Relaxed structures: amorphous Ge25As24Te51

A learned potential made each cell by melting and quenching, and DFT then relaxed it at 0 K.

A cell of the glass, with its volume free (24 As, 25 Ge and 51 Te atoms), relaxed in r2SCAN+rVV10:
100
Lattice="14.6642 0 0 0 14.6642 0 0 0 14.6642" pbc="T T T"
As 1.183 13.998 0.532
Ge 11.001 12.863 0.576
As 3.385 2.14 0.719
Ge 13.461 8.289 0.831
Ge 1.81 5.266 0.979
As 9.475 6.37 0.962
Te 1.573 7.879 1.124
Ge 7.843 9.356 1.096
Te 7.39 3.107 1.226
Te 2.15 11.701 1.219
Ge 5.589 1.161 1.312
As 4.167 4.439 1.268
As 10.267 8.717 1.289
Te 11.34 2.976 1.439
Ge 13.798 2.03 1.481
Te 6.927 6.947 1.547
Te 8.924 13.799 1.852
Te 4.517 9.43 2.33
Te 12.651 11.73 2.304
As 14.343 14.395 2.539
Te 12.866 6.515 2.841
Te 6.768 10.93 2.901
Ge 10.132 1.204 2.989
Te 0.513 3.926 2.976
Ge 2.596 2.241 3.054
Ge 8.225 2.651 3.678
Te 5.713 14.644 3.677
Ge 1.078 7.104 3.892
Te 10.006 9.183 3.882
Te 4.231 4.006 4.03
Te 1.737 0.131 4.345
As 10.85 12.523 4.255
Te 9.57 4.799 4.398
Te 3.924 7.447 4.372
Ge 12.402 8.377 4.602
Te 0.188 9.623 4.713
Te 11.742 0.27 4.797
As 6.365 2.024 5.194
Te 3.755 11.491 5.433
As 8.046 7.005 5.928
As 13.031 4.988 6.026
Te 8.274 12.864 6.061
As 11.054 3.549 6.185
Ge 4.382 9.135 6.347
Te 12.057 11.397 6.346
Te 0.263 1.894 6.428
Te 2.077 6.2 6.656
Ge 12.051 7.161 6.714
Te 6.901 9.333 6.837
Te 8.07 0.886 6.984
Te 6.384 5.253 7.111
Ge 0.724 9.445 7.357
As 9.776 7.151 7.76
Ge 10.173 12.457 7.839
Te 4.112 0.11 7.95
Ge 3.318 12.291 7.882
Te 0.679 12.118 8.002
Ge 10.039 4.715 8.105
As 2.803 8.226 8.092
Te 13.97 4.034 8.31
Ge 2.055 1.604 8.372
As 7.918 3.53 8.36
Te 13.445 8.219 8.635
Te 11.013 0.164 8.673
Te 3.666 3.66 8.987
Te 4.696 10.931 9.636
Te 9.78 10.6 9.651
Te 11.61 4.016 10.076
Te 7.029 7.589 10.096
Ge 4.483 6.85 10.365
Te 0.598 1.322 10.457
As 7.059 4.018 10.71
Ge 0.634 12.551 10.787
As 12.164 13.815 10.814
Te 2.353 10.465 11.289
Te 7.893 13.468 11.254
As 2.755 3.195 11.439
Te 13.836 10.294 11.384
As 6.071 1.811 11.471
Te 1.459 5.473 11.463
Ge 10.258 12.379 11.519
Te 10.628 8.15 11.771
Te 9.215 4.188 12.23
Te 11.222 1.023 12.384
Ge 6.906 7.812 12.658
Te 3.914 13.97 12.844
Te 5.095 3.856 12.935
As 7.684 0.742 13.027
Te 4.348 7.41 12.964
Ge 9.072 6.703 13.18
Te 7.332 10.307 13.391
Te 12.884 6.49 13.504
As 14.156 13.375 13.451
As 10.79 11.055 13.593
Te 0.053 2.34 13.682
Ge 0.299 4.925 13.724
Ge 3.805 11.368 13.658
As 13.318 11.042 13.837
As 6.068 14.012 14.328
As 12.404 0.051 14.498

A cell of the glass, with its volume free (24 As, 25 Ge and 51 Te atoms), relaxed in r2SCAN+rVV10:
100
Lattice="14.6875 0 0 0 14.6875 0 0 0 14.6875" pbc="T T T"
Te 7.156 3.457 0.101
Te 13.704 4.988 0.287
Te 2.394 6.923 0.307
Te 1.556 13.783 0.263
Ge 13.269 1.093 0.377
As 5 6.799 0.543
Te 10.623 10.816 0.715
Te 7.541 14.47 1.472
Te 9.722 5.252 1.734
Ge 8.773 9.292 1.741
As 13.106 13.611 1.662
Te 3.861 1.511 1.774
Te 14.097 2.852 2.135
Te 14.583 10.41 2.072
Ge 5.842 3.13 2.324
As 11.471 7.15 2.345
Te 6.451 10.375 2.252
As 5.132 13.953 2.336
Ge 5.033 5.435 2.653
As 2.599 7.79 2.788
Te 10.822 13.918 3.032
As 0.181 7.986 3.115
Te 2.878 11.382 3.24
Te 14.544 14.643 3.616
As 9.775 8.318 3.761
Te 2.788 5.411 3.931
Te 7.715 2.494 3.996
Te 6.863 6.678 4.063
Te 11.643 10.255 4.101
As 0.674 11.226 4.6
Te 12.372 5.974 4.667
As 5.705 14.113 4.825
As 12.253 14.491 5.166
Te 11.366 2.218 5.323
Ge 4.418 12.019 5.287
As 0.611 8.778 5.438
Te 3.825 1.042 5.571
Ge 7.256 4.562 5.611
Ge 12.832 8.363 5.659
As 5.911 10.101 5.85
Te 3.973 8.372 6.287
Ge 10.882 11.104 6.599
Te 9.225 13.187 6.608
As 9.326 5.008 6.918
Te 5.157 4.503 7.069
As 8.728 7.44 7.053
Te 2.555 12.35 7.11
Ge 13.256 5.054 7.327
Te 7.805 1.328 7.39
Te 0.212 1.243 7.485
Ge 12.688 2.606 7.533
Te 1.185 5.217 7.834
Te 11.088 8.643 7.762
Te 13.076 12.006 7.8
Ge 5.149 1.901 7.87
Ge 2.836 9.925 8.058
Te 6.586 10.737 8.245
Te 0.595 8.917 8.975
Ge 8.43 4.688 9.248
As 11.965 6.039 9.237
Ge 0.875 3.126 9.296
As 9.318 12.73 9.261
Ge 11.635 13.634 9.369
Te 11.454 1.584 9.631
Te 8.072 7.351 9.576
Ge 7.88 0.05 9.652
Te 2.777 1.439 9.96
Te 5.606 13.434 10.032
Te 4.128 10.074 10.323
Ge 6.435 3.417 10.396
As 10.659 4.332 10.375
Te 5.037 6.638 10.366
Te 1.598 12.686 10.836
As 13.733 6.378 10.873
Ge 13.947 10.868 10.959
As 14.621 0.054 11.328
Ge 1.981 8.737 11.256
Te 11.348 9.311 11.357
Te 14.239 3.771 11.491
Te 2.583 6.186 11.643
Te 8.116 1.665 11.666
Te 12.507 13.137 11.918
As 6.671 5.394 12.022
Te 3.898 2.064 12.449
As 10.251 5.656 12.445
Ge 5.028 14.34 12.419
Te 9.134 13.242 12.57
As 12.227 7.162 12.72
Te 7.33 9.459 12.829
Ge 9.679 10.687 12.987
Ge 3.069 12.866 13.045
Te 0.319 9.546 13.12
As 0.572 1.083 13.518
As 5.088 4.755 13.783
Ge 6.861 13.437 13.879
Te 10.992 1.802 14.009
Te 3.576 10.494 14.029
Ge 11.247 4.363 14.331
Ge 6.075 11.121 14.465
Te 8.475 7.335 14.676

A cell of the glass, with its volume free (24 As, 25 Ge and 51 Te atoms), relaxed in r2SCAN+rVV10:
100
Lattice="14.762 0 0 0 14.762 0 0 0 14.762" pbc="T T T"
As 14.561 4.762 0.199
Te 4.891 10.799 0.166
As 9.443 5.503 0.311
Te 4.994 1.204 0.527
Ge 11.985 14.598 0.547
As 14.148 1.097 0.582
As 12.912 6.571 0.601
As 7.022 5.242 0.698
As 2.55 2.162 0.751
Te 7.658 13.524 0.955
As 3.425 4.425 1.082
Te 9.289 9.681 1.137
Te 2.008 13.101 1.162
As 13.837 10.198 1.383
As 13.347 3.156 1.713
Te 6.189 7.424 1.901
As 1.384 5.436 1.989
Ge 5.728 12.261 2.137
As 14.016 7.92 2.417
Te 3.103 9.349 2.373
As 6.155 2.465 2.565
Ge 1.063 11.037 2.567
Te 11.718 12.99 2.609
As 0.168 0.012 2.689
Te 9.863 5.87 2.818
As 3.889 13.802 2.927
As 1.973 1.682 3.148
Te 10.333 2.216 3.148
Ge 8.539 8.216 3.288
As 0.376 3.56 3.406
As 4.191 3.775 3.354
Te 12.002 8.981 3.747
Ge 4.907 6.078 3.913
As 6.34 0.41 4.007
Te 6.701 10.971 4.189
Ge 11.501 0.154 4.308
As 2.647 6.992 4.627
Ge 4.283 10.207 4.641
Ge 8.474 1.316 4.742
Te 0.585 11.938 4.933
Ge 3.162 12.393 4.853
Te 13.639 1.303 5.126
Te 12.224 4.921 5.679
Ge 12.011 7.511 5.891
Te 7.908 3.633 6.002
Te 6.305 6.947 5.956
Te 9.62 14.096 5.977
As 4.07 8.339 6.263
Ge 5.695 0.61 6.415
Ge 0.689 3.493 6.628
Te 11.919 11.206 6.578
Te 4.892 3.083 6.759
Te 2.213 5.732 6.907
Te 9.739 8.009 7.128
Te 4.073 13.387 7.083
Te 0.175 14.102 7.737
Te 13.833 7.923 7.774
Te 2.112 10.232 8.029
Te 2.565 2.069 8.214
Ge 12.689 5.566 8.197
As 7.376 0.242 8.276
Ge 8.374 2.517 8.35
Te 10.967 2.172 8.429
Ge 12.818 12.703 8.431
Te 6.251 9.257 8.687
Ge 11.429 9.504 8.675
Te 7.108 11.868 8.708
Te 14.322 3.779 9.115
Ge 1.433 12.412 9.31
Te 10.501 5.912 9.632
Te 5.101 5.42 9.689
As 10.806 13.592 9.711
Ge 3.742 8.98 9.792
As 2.61 4.131 9.894
Ge 6.76 3.331 10.128
Te 5.73 0.927 10.221
Te 9.462 11.362 10.233
Te 13.977 11.411 10.54
As 3.376 13.163 10.636
Ge 11.393 2.16 11.032
Te 13.694 0.935 11.494
Ge 12.464 13.408 11.557
Te 0.457 6.658 11.65
Te 3.6 10.802 11.75
Te 11.669 4.641 11.851
Te 9.507 0.655 12.103
Te 3.235 2.859 12.163
Ge 4.281 5.345 12.322
Te 7.848 3.723 12.427
Te 7.554 8.09 12.356
Te 11.443 8.678 12.412
Te 2.07 14.527 12.389
Ge 6.536 5.834 13.147
Te 2.749 7.333 13.092
Te 6.572 12.501 13.34
Ge 13.704 7.894 13.436
Te 11.771 12.455 13.845
Te 0.487 9.942 13.959
Ge 9.527 7.858 14.109
Te 10.006 1.522 14.741

A cell of the glass, with its volume free (24 As, 25 Ge and 51 Te atoms), relaxed in r2SCAN+rVV10:
100
Lattice="14.681 0 0 0 14.681 0 0 0 14.681" pbc="T T T"
Te 3.008 11.558 0.041
Ge 11.71 5.812 0.367
Te 7.953 3.896 0.597
Ge 14.255 12.694 0.562
Ge 5.83 7.184 0.934
Te 3.233 3.645 1.052
Te 1 7.78 1.094
Te 11.771 8.382 1.284
Te 11.917 13.216 1.544
As 10.816 2.098 1.638
Te 7.054 1.477 2.003
Te 4.799 9.31 2.132
Te 5.801 12.894 2.125
Te 1.146 11.346 2.155
As 12.881 0.847 2.312
Ge 4.53 5.504 2.276
Te 8.342 11.586 2.421
Te 8.06 7.381 2.482
Te 11.838 4.376 2.567
Te 2.896 14.397 2.765
Ge 13.867 8.166 2.972
As 8.216 4.792 3.096
As 0.922 4.935 3.226
Ge 3.406 2.229 3.252
Te 2.684 6.899 3.613
Te 9.623 1.547 4.041
As 5.931 4.626 4.127
As 5.667 2.206 4.161
Ge 6.359 8.748 4.19
Te 13.622 10.427 4.236
As 12.04 0.211 4.558
Te 13.833 6.255 4.737
As 5.882 12.614 4.728
As 7.628 10.811 4.834
Te 1.68 3.135 5.003
As 3.734 11.434 5.046
Te 11.179 8.729 5.254
Ge 2.626 13.666 5.304
Te 11.835 2.515 5.71
Te 9.335 6.621 5.995
As 5.588 7.198 5.983
Te 0.131 13.584 6.002
Te 7.935 3.331 6.745
Ge 0.946 10.974 6.656
Te 3.765 0.664 6.983
Te 8.617 13.867 7.099
Te 11.823 12.386 7.155
As 4.609 10.955 7.305
Te 1.662 7.506 7.418
Ge 4.094 8.568 7.387
Ge 7.383 7.908 7.701
Ge 11.998 8.548 7.751
Te 4.32 4.45 8.043
Ge 10.426 5.074 8.032
Ge 8.71 1.455 8.346
Te 0.229 3.125 8.304
Te 12.865 6.207 8.373
Te 13.566 10.632 8.481
Te 8.321 10.517 8.61
Ge 1.86 1.12 8.796
Te 2.658 11.811 8.813
As 6.736 4.116 9.021
As 10.001 12.663 9.007
Te 11.07 1.676 9.398
Ge 10.203 8.876 9.45
As 5.281 8.191 9.503
As 6.784 1.736 9.848
Te 8.889 6.625 9.855
Te 0.239 13.975 9.853
Ge 4.122 6.117 10.049
Te 1.662 7.075 10.238
As 3.415 1.944 10.529
As 14.083 2.515 10.796
Ge 3.43 9.538 10.92
As 5.873 13.326 10.941
As 11.263 10.02 11.359
Ge 7.252 9.199 11.476
Ge 10.039 1.132 11.722
Ge 3.774 14.489 11.736
As 12.481 4.232 11.753
Te 12.81 7.935 11.918
As 7.808 2.179 12.031
Te 5.398 4.996 12.058
Te 9.977 13.214 12.128
Ge 1.52 13.529 12.098
Te 1.642 3.005 12.152
Te 5.493 11.149 12.403
As 1.443 11.127 12.616
Ge 6.806 0.06 12.836
Ge 5.867 7.454 13.082
Te 3.253 7.864 13.175
Te 9.346 9.899 13.152
Te 11.912 2.154 13.274
As 13.779 11.298 13.312
Te 9.576 5.917 13.634
Te 13.96 5.27 13.69
Te 4.61 0.715 14.035
Ge 13.756 8.958 14.149
Te 0.598 0.173 14.17
Te 8.641 13.919 14.503

A cell of the glass, with its volume free (24 As, 25 Ge and 51 Te atoms), relaxed in r2SCAN+rVV10:
100
Lattice="14.796 0 0 0 14.796 0 0 0 14.796" pbc="T T T"
Te 12.262 5.768 0.061
Te 8.55 3.695 0.212
Te 0.543 4.33 1.123
Te 2.745 8.042 1.266
Te 12.213 9.102 1.261
Te 2.509 2.323 1.426
Te 3.673 12.718 1.463
Te 5.759 1.657 1.993
Te 7.911 13.163 2.351
Te 14.434 13.942 2.39
Te 6.636 6.732 2.473
As 1.138 9.737 2.507
As 12.493 5.261 2.733
Ge 8.876 3.607 2.826
As 11.202 11.014 2.765
As 12.749 2.749 2.857
Ge 5.538 13.953 2.897
Ge 2.045 0.017 3.249
Te 3.065 4.315 3.314
Ge 4.381 7.674 3.27
Te 10.438 1.591 3.368
Ge 3.063 11.028 3.465
Te 10.128 5.693 3.734
As 6.657 3.26 3.921
Te 9.304 9.598 3.951
As 5.172 9.886 3.978
Te 0.605 7.908 4.372
As 12.998 10.828 4.464
Ge 8.502 12.002 4.589
As 12.837 8.381 4.687
Ge 13.494 2.736 5.273
Te 10.538 13.411 5.339
Ge 4.937 13.579 5.309
As 7.299 1.491 5.533
As 3.455 6.93 5.494
Te 0.93 1.388 5.565
Te 2.542 12.542 5.556
Ge 2.083 3.866 5.777
Te 14.336 5.155 6.109
Te 4.776 1.191 6.287
Te 6.9 7.431 6.343
As 4.73 9.004 6.279
As 5.243 5.408 6.362
As 11.511 11.202 6.412
Te 6.755 12.186 6.553
Te 11.7 1.528 6.712
Te 12.795 8.359 7.376
Te 8.036 3.062 7.526
As 10.622 6.902 7.562
Te 13.546 12.246 7.675
Te 1.63 8.028 8.147
Ge 0.441 5.724 8.668
Ge 4.537 5.14 8.789
Te 13.408 1.557 8.945
Te 2.257 3.839 9.028
As 9.472 8.462 9.072
Te 2.536 14.684 9.106
Ge 6.007 3.133 9.228
Te 9.648 14.672 9.163
Te 11.4 4.998 9.258
Te 6.589 9.834 9.521
Te 9.696 11.959 9.641
Ge 4.697 1.091 9.863
Ge 12.286 11.831 9.905
Te 3.934 10.694 10.031
As 8.169 6.723 10.346
Ge 3.013 8.25 10.322
As 6.196 14.049 10.491
Te 1.08 11.563 10.584
Ge 11.679 0.547 10.713
Ge 13.655 6.037 10.667
As 4.81 6.616 10.77
Te 13.146 9.516 10.926
Ge 10.828 8.255 11.136
Te 7.501 3.267 11.393
As 13.243 13.519 11.41
As 10.21 5.826 11.532
Ge 2.429 13.598 11.497
Te 14.242 3.576 11.602
Ge 7.401 8.72 11.715
Te 3.739 2.185 12.109
Ge 7.071 0.796 12.208
As 3.105 5.427 12.188
Te 1.506 7.581 12.355
As 4.782 13.211 12.364
As 10.745 1.96 12.566
Te 9.512 9.584 12.98
Te 1.173 0.362 13.267
Te 9.242 14.779 13.393
Te 5.486 9.02 13.476
As 5.064 0.539 13.657
Te 12.488 12.484 13.774
Ge 13.745 9.974 13.881
Ge 13.629 3.677 14.103
Te 4.502 5.109 14.407
Te 8.934 6.39 14.408
Te 1.533 11.109 14.377
Te 12.393 1.428 14.545
Ge 6.331 6.894 14.698
Ge 0.135 13.247 14.728

A cell of the glass, with its volume free (24 As, 25 Ge and 51 Te atoms), relaxed in r2SCAN+rVV10:
100
Lattice="14.7429 0 0 0 14.7429 0 0 0 14.7429" pbc="T T T"
Te 7.255 0.741 0.184
Te 9.823 6.641 0.257
Te 10.423 2.452 0.404
As 2.193 5.98 0.546
Ge 8.766 13.404 0.808
Te 1.234 12.884 1.012
Te 7.011 11.519 1.152
As 3.013 0.125 1.271
Te 0.065 3.134 1.509
Te 4.227 9.506 1.458
As 11.953 5.913 1.578
Te 8.959 9.837 2.059
As 12.223 12.161 2.063
As 13.069 1.373 2.27
Te 13.258 8.252 2.276
Ge 14.016 13.816 2.543
Te 4.238 2.936 2.681
As 10.34 13.666 2.738
As 1.835 6.393 2.945
Ge 1.804 1.707 3.001
Te 4.492 13.776 3.17
Ge 2.526 8.75 3.34
Te 6.133 6.598 3.362
Te 8.312 3.326 3.463
As 10.879 3.57 3.79
Ge 3.914 5.34 3.755
Te 0.489 10.238 3.807
Ge 9.443 11.626 3.909
As 9.794 7.125 4.032
Ge 11.846 8.435 4.447
Ge 13.578 1.473 4.722
Ge 3.946 1.025 4.872
Te 14.346 13.738 5.122
Te 7.199 12.124 5.197
Te 4.135 9.155 5.37
As 8.152 14.558 5.351
Te 11.449 10.822 5.454
Te 0.525 3.265 5.594
As 10.491 5.275 5.56
Te 11.267 1.877 5.843
Ge 6.946 6.265 5.824
Te 8.464 8.437 5.935
As 8.308 4.184 5.986
Te 3.737 4.647 6.255
Te 6.152 1.235 6.37
Te 12.873 7.185 6.524
Ge 1.747 1.032 6.675
Te 3.044 13.154 7.003
Ge 2.609 9.688 7.419
Te 9.745 14.056 7.424
As 5.124 6.559 7.489
As 0.534 11.106 7.489
Ge 10.752 8.595 8.037
Ge 14.304 8.837 8.047
Te 1.717 7.445 8.5
Te 14.414 0.161 8.618
Te 3.156 2.295 8.703
Te 6.761 9.144 8.655
Te 4.271 11.279 8.699
As 7.876 12.73 8.672
Ge 4.832 0.077 8.817
Ge 12.166 1.709 8.923
Te 13.282 4.163 9.123
Te 9.893 6.256 9.076
As 6.151 5.05 9.282
Te 9.218 10.65 9.666
As 12.632 8.632 9.804
Ge 7.551 6.992 9.899
Te 11.533 12.474 9.975
Te 6.942 1.56 10.091
Te 0.908 11.333 10.119
Ge 1.335 1.217 10.35
As 8.14 14.131 10.753
Ge 13.222 10.738 10.871
Te 4.217 5.446 11.017
Te 2.991 14.077 11.211
Te 9.47 3.71 11.42
Ge 12.095 4.352 11.428
Te 12.334 0.835 11.682
As 0.829 3.229 11.782
Te 0.959 7.327 11.924
Te 6.338 12.633 11.976
As 4.391 1.285 12.35
Te 12.116 6.811 12.309
Te 7.561 7.688 12.424
Te 2.954 9.138 12.453
Ge 9.716 1.077 12.799
As 13.366 2.912 13.021
Ge 5.557 6.23 13.158
Te 13.262 10.211 13.438
Te 10.094 12.838 13.363
Te 14.345 14.208 13.682
Te 2.288 2.206 13.78
As 5.155 14.169 13.9
Ge 9.029 4.332 14.016
As 13.436 5.656 14.296
Te 6.434 4.094 14.426
Ge 3.842 7.65 14.413
Ge 12.455 12.502 14.371
As 0.37 7.467 14.518
